Relaxed structures: P21/m TiS3(10-1) on Fm-3m NaF(100)

3 cells of TiS3(10-1) on 9 of NaF(100), with [111] along [011]; the film is strained by +0.3% and −4.9% in the plane and +1.8% along its normal. The learned potential PET-MAD placed the film on the substrate, for up to three pairs of terminations. DFT then relaxed up to 6 Å on each side of the interface, with the rest of the substrate held and the rest of the film rigid, and the same atoms of each slab alone.

The interface (72 F, 72 Na, 90 S and 30 Ti atoms), relaxed in r2SCAN+rVV10:
264
Lattice="-9.6432 0 0 -3.2144 -9.6432 0 0 0 53.76" pbc="T T F"
Na -11.25 -8.039 6.948
Na -8.035 -8.039 6.948
Na -4.821 -8.039 6.948
F -9.641 -6.431 6.912
F -6.427 -6.431 6.912
F -3.212 -6.431 6.912
Na -11.25 -4.824 6.948
Na -8.035 -4.824 6.948
Na -4.821 -4.824 6.948
F -9.641 -3.216 6.912
F -6.427 -3.216 6.912
F -3.212 -3.216 6.912
Na -8.035 -1.61 6.948
Na -4.821 -1.61 6.948
Na -1.607 -1.61 6.948
F -9.641 -0.002 6.912
F -6.427 -0.002 6.912
F -3.212 -0.002 6.912
Na -12.852 -9.64 9.222
Na -9.637 -9.64 9.222
Na -6.423 -9.64 9.222
F -11.243 -8.032 9.228
F -8.028 -8.032 9.228
F -4.814 -8.032 9.228
Na -9.637 -6.426 9.222
Na -6.423 -6.426 9.222
Na -3.209 -6.426 9.222
F -11.243 -4.818 9.228
F -8.028 -4.818 9.228
F -4.814 -4.818 9.228
Na -9.637 -3.212 9.222
Na -6.423 -3.212 9.222
Na -3.209 -3.212 9.222
F -8.028 -1.603 9.228
F -4.814 -1.603 9.228
F -1.6 -1.603 9.228
Na -11.25 -8.036 11.517
Na -8.036 -8.036 11.517
Na -4.822 -8.036 11.517
F -9.643 -6.429 11.517
F -6.429 -6.429 11.517
F -3.214 -6.429 11.517
Na -8.036 -4.822 11.517
Na -4.822 -4.822 11.517
Na -1.607 -4.822 11.517
F -9.643 -3.214 11.517
F -6.429 -3.214 11.517
F -3.214 -3.214 11.517
Na -8.036 -1.607 11.517
Na -4.822 -1.607 11.517
Na -1.607 -1.607 11.517
F -6.429 0 11.517
F -3.214 0 11.517
F 0 0 11.517
F -11.25 -8.036 13.789
F -8.036 -8.036 13.789
F -4.822 -8.036 13.789
Na -9.643 -6.429 13.789
Na -6.429 -6.429 13.789
Na -3.214 -6.429 13.789
F -8.036 -4.822 13.789
F -4.822 -4.822 13.789
F -1.607 -4.822 13.789
Na -9.643 -3.214 13.789
Na -6.429 -3.214 13.789
Na -3.214 -3.214 13.789
F -8.036 -1.607 13.789
F -4.822 -1.607 13.789
F -1.607 -1.607 13.789
Na -6.429 0 13.789
Na -3.214 0 13.789
Na 0 0 13.789
Na -11.25 -8.036 16.062
Na -8.036 -8.036 16.062
Na -4.822 -8.036 16.062
F -9.643 -6.429 16.062
F -6.429 -6.429 16.062
F -3.214 -6.429 16.062
Na -8.036 -4.822 16.062
Na -4.822 -4.822 16.062
Na -1.607 -4.822 16.062
F -9.643 -3.214 16.062
F -6.429 -3.214 16.062
F -3.214 -3.214 16.062
Na -8.036 -1.607 16.062
Na -4.822 -1.607 16.062
Na -1.607 -1.607 16.062
F -6.429 0 16.062
F -3.214 0 16.062
F 0 0 16.062
Na -6.426 -9.642 18.348
Na -6.43 -6.431 18.348
Na -3.21 -6.431 18.347
F -4.819 -4.823 18.342
Na -6.432 -3.217 18.346
Na -3.21 -3.214 18.345
F -4.821 -1.608 18.34
Na -6.431 -0.001 18.344
F -11.25 -8.038 18.352
F -8.038 -8.037 18.351
F -4.818 -8.037 18.353
Na -9.644 -6.429 18.352
F -11.248 -4.821 18.355
F -8.038 -4.822 18.358
Na -9.643 -3.214 18.362
F -8.037 -1.609 18.358
F -1.604 -1.607 18.359
Na -9.642 -0.003 18.358
F -9.647 -9.641 20.625
F -6.431 -9.634 20.633
Na -11.254 -8.042 20.64
Na -8.038 -8.034 20.638
Na -4.812 -8.043 20.641
F -9.643 -6.427 20.646
F -6.436 -6.433 20.632
F -3.203 -6.441 20.632
Na -4.809 -4.83 20.61
Na -1.614 -4.817 20.646
F -6.435 -3.222 20.63
F -3.21 -3.211 20.628
Na -4.817 -1.611 20.604
Na -8.038 -4.821 20.657
F -9.638 -3.216 20.672
Na -8.035 -1.615 20.654
Na -1.609 -1.608 20.658
F -9.633 -0.013 20.664
F -4.796 -4.85 22.846
F -4.843 -1.587 22.843
Na -6.435 -9.637 22.909
F -4.803 -8.061 22.921
Na -9.672 -6.42 22.907
Na -6.402 -6.439 22.891
Na -3.21 -6.447 22.927
F -1.612 -4.821 22.935
Na -6.377 -3.233 22.895
Na -3.24 -3.215 22.931
Na -6.409 0.001 22.873
F -11.231 -8.057 22.951
F -8.068 -7.991 22.97
F -8.035 -4.806 23.01
Na -9.672 -3.212 22.976
F -8.013 -1.625 22.991
F -1.618 -1.611 22.954
Na -9.643 -0.012 22.974
S -6.04 -6.43 25.685
S -4.975 -3.22 25.663
S -7.979 -2.141 25.742
S -3.901 -0.017 25.678
S -10.171 -8.568 25.788
S -9.036 -5.348 25.754
S -4.07 -8.894 26.043
S -2.995 -5.679 26.057
S -1.886 -2.47 26.059
Ti -7.994 -7.547 26.44
Ti -6.92 -4.33 26.471
Ti -5.846 -1.12 26.471
Ti -4.44 -7.008 27.594
Ti -3.372 -3.794 27.596
Ti -2.297 -0.58 27.595
S -9.68 -8.778 27.771
S -8.653 -5.573 27.759
S -7.578 -2.346 27.756
S -3.317 -9.198 27.918
S -2.248 -5.986 27.93
S -1.189 -2.772 27.953
S -6.496 -8.089 28.369
S -5.424 -4.876 28.383
S -4.353 -1.666 28.381
S -4.284 -7.067 30.28
S -3.213 -3.853 30.282
S -2.142 -0.635 30.28
S -8.531 -9.164 30.628
S -7.459 -5.95 30.628
S -6.388 -2.735 30.628
S -11.94 -9.629 30.71
S -10.868 -6.415 30.71
S -9.797 -3.2 30.71
Ti -6.345 -8.141 30.998
Ti -5.273 -4.927 30.998
Ti -4.202 -1.712 30.998
Ti -2.685 -7.694 32.225
Ti -1.614 -4.48 32.225
Ti -0.542 -1.266 32.225
S -7.807 -9.414 32.511
S -6.735 -6.2 32.511
S -5.664 -2.986 32.511
S -10.142 -6.672 32.591
S -9.07 -3.457 32.591
S -7.999 -0.243 32.591
S -4.726 -8.767 32.949
S -3.654 -5.552 32.949
S -2.583 -2.338 32.949
S -12.144 -7.749 34.915
S -11.073 -4.534 34.915
S -10.001 -1.32 34.915
S -5.653 -6.627 35.276
S -4.582 -3.413 35.276
S -3.51 -0.198 35.276
S -9.062 -7.092 35.358
S -7.991 -3.878 35.358
S -6.919 -0.663 35.358
Ti -4.538 -8.818 35.646
Ti -3.467 -5.604 35.646
Ti -2.396 -2.39 35.646
Ti -10.522 -8.372 36.873
Ti -9.451 -5.157 36.873
Ti -8.379 -1.943 36.873
S -8.336 -7.349 37.239
S -4.929 -6.877 37.16
S -7.264 -4.135 37.239
S -3.858 -3.663 37.16
S -6.193 -0.92 37.239
S -2.786 -0.448 37.16
S -12.562 -9.444 37.598
S -11.491 -6.229 37.598
S -10.42 -3.015 37.598
S -10.338 -8.426 39.564
S -9.267 -5.212 39.564
S -8.195 -1.997 39.564
S -3.847 -7.304 39.924
S -2.775 -4.09 39.924
S -1.704 -0.876 39.924
S -7.256 -7.769 40.006
S -6.185 -4.555 40.006
S -5.113 -1.341 40.006
Ti -12.375 -9.496 40.294
Ti -11.304 -6.281 40.294
Ti -10.233 -3.067 40.294
Ti -8.716 -9.049 41.521
Ti -7.645 -5.835 41.521
Ti -6.573 -2.62 41.521
S -3.123 -7.554 41.808
S -2.052 -4.34 41.808
S -0.98 -1.126 41.808
S -6.53 -8.026 41.887
S -5.458 -4.812 41.887
S -4.387 -1.598 41.887
S -9.685 -6.907 42.246
S -8.614 -3.692 42.246
S -7.542 -0.478 42.246
S -8.575 -9.084 44.149
S -7.504 -5.87 44.149
S -6.433 -2.656 44.149
S -11.741 -7.996 44.558
S -10.67 -4.781 44.558
S -9.598 -1.567 44.558
S -5.384 -8.405 44.742
S -4.312 -5.191 44.742
S -3.241 -1.977 44.742
Ti -9.549 -6.96 44.924
Ti -8.478 -3.745 44.924
Ti -7.406 -0.531 44.924
Ti -7.092 -9.624 46.042
Ti -6.021 -6.41 46.042
Ti -4.949 -3.195 46.042
S -11.009 -8.261 46.441
S -9.938 -5.047 46.441
S -8.866 -1.832 46.441
S -4.951 -8.573 46.746
S -3.879 -5.359 46.746
S -2.808 -2.145 46.746
S -7.95 -7.531 46.872
S -6.879 -4.316 46.872
S -5.807 -1.102 46.872

The strained slab of P21/m TiS3(10-1) alone (90 S and 30 Ti atoms), relaxed in r2SCAN+rVV10:
120
Lattice="-9.6432 0 0 -3.2144 -9.6432 0 0 0 34.56" pbc="T T F"
S -6.042 -6.435 6.646
S -4.97 -3.221 6.646
S -3.899 -0.006 6.646
S -10.13 -8.618 6.789
S -9.058 -5.403 6.789
S -7.987 -2.189 6.788
S -4.071 -8.913 7.08
S -2.999 -5.699 7.08
S -1.927 -2.484 7.08
Ti -7.971 -7.565 7.48
Ti -6.9 -4.351 7.48
Ti -5.828 -1.136 7.48
Ti -4.442 -7.005 8.61
Ti -3.371 -3.791 8.61
Ti -2.3 -0.577 8.61
S -9.69 -8.767 8.784
S -8.618 -5.552 8.784
S -7.547 -2.338 8.783
S -3.319 -9.184 8.955
S -2.247 -5.969 8.955
S -1.176 -2.755 8.955
S -6.494 -8.093 9.394
S -5.423 -4.878 9.394
S -4.352 -1.664 9.394
S -4.293 -7.061 11.301
S -3.222 -3.847 11.301
S -2.151 -0.632 11.301
S -8.541 -9.158 11.643
S -7.47 -5.944 11.643
S -6.398 -2.729 11.643
S -11.95 -9.623 11.726
S -10.879 -6.409 11.726
S -9.807 -3.194 11.726
Ti -6.355 -8.135 12.014
Ti -5.284 -4.921 12.014
Ti -4.212 -1.706 12.014
Ti -2.696 -7.688 13.241
Ti -1.624 -4.474 13.241
Ti -0.553 -1.26 13.241
S -7.817 -9.408 13.527
S -6.746 -6.194 13.527
S -5.674 -2.979 13.527
S -10.152 -6.666 13.607
S -9.081 -3.451 13.607
S -8.009 -0.237 13.607
S -4.736 -8.761 13.965
S -3.664 -5.546 13.965
S -2.593 -2.332 13.965
S -12.155 -7.743 15.931
S -11.083 -4.528 15.931
S -10.012 -1.314 15.931
S -5.663 -6.621 16.292
S -4.592 -3.407 16.292
S -3.521 -0.192 16.292
S -9.073 -7.086 16.374
S -8.001 -3.872 16.374
S -6.93 -0.657 16.374
Ti -4.549 -8.812 16.662
Ti -3.477 -5.598 16.662
Ti -2.406 -2.384 16.662
Ti -10.533 -8.366 17.889
Ti -9.461 -5.151 17.889
Ti -8.39 -1.937 17.889
S -4.94 -6.871 18.175
S -3.868 -3.657 18.175
S -2.797 -0.442 18.175
S -8.346 -7.343 18.255
S -7.275 -4.129 18.255
S -6.203 -0.914 18.255
S -12.573 -9.438 18.613
S -11.502 -6.224 18.613
S -10.43 -3.009 18.613
S -10.348 -8.42 20.579
S -9.277 -5.206 20.579
S -8.206 -1.991 20.579
S -3.857 -7.298 20.94
S -2.786 -4.084 20.94
S -1.714 -0.87 20.94
S -7.266 -7.763 21.022
S -6.195 -4.549 21.022
S -5.123 -1.335 21.022
Ti -12.386 -9.49 21.31
Ti -11.314 -6.275 21.31
Ti -10.243 -3.061 21.31
Ti -8.726 -9.043 22.537
Ti -7.655 -5.829 22.537
Ti -6.583 -2.614 22.537
S -3.134 -7.548 22.823
S -2.062 -4.334 22.823
S -0.991 -1.12 22.823
S -6.54 -8.02 22.903
S -5.468 -4.806 22.903
S -4.397 -1.592 22.903
S -9.695 -6.901 23.262
S -8.624 -3.687 23.262
S -7.552 -0.472 23.262
S -8.586 -9.078 25.165
S -7.514 -5.864 25.165
S -6.443 -2.65 25.165
S -11.751 -7.99 25.574
S -10.68 -4.775 25.574
S -9.608 -1.561 25.574
S -5.394 -8.399 25.758
S -4.323 -5.185 25.758
S -3.251 -1.971 25.758
Ti -9.56 -6.954 25.94
Ti -8.488 -3.739 25.94
Ti -7.417 -0.525 25.94
Ti -7.103 -9.618 27.058
Ti -6.031 -6.404 27.058
Ti -4.96 -3.189 27.058
S -11.02 -8.255 27.457
S -9.948 -5.041 27.457
S -8.877 -1.826 27.457
S -4.961 -8.567 27.762
S -3.89 -5.353 27.762
S -2.818 -2.139 27.762
S -7.96 -7.525 27.888
S -6.889 -4.31 27.888
S -5.817 -1.096 27.888
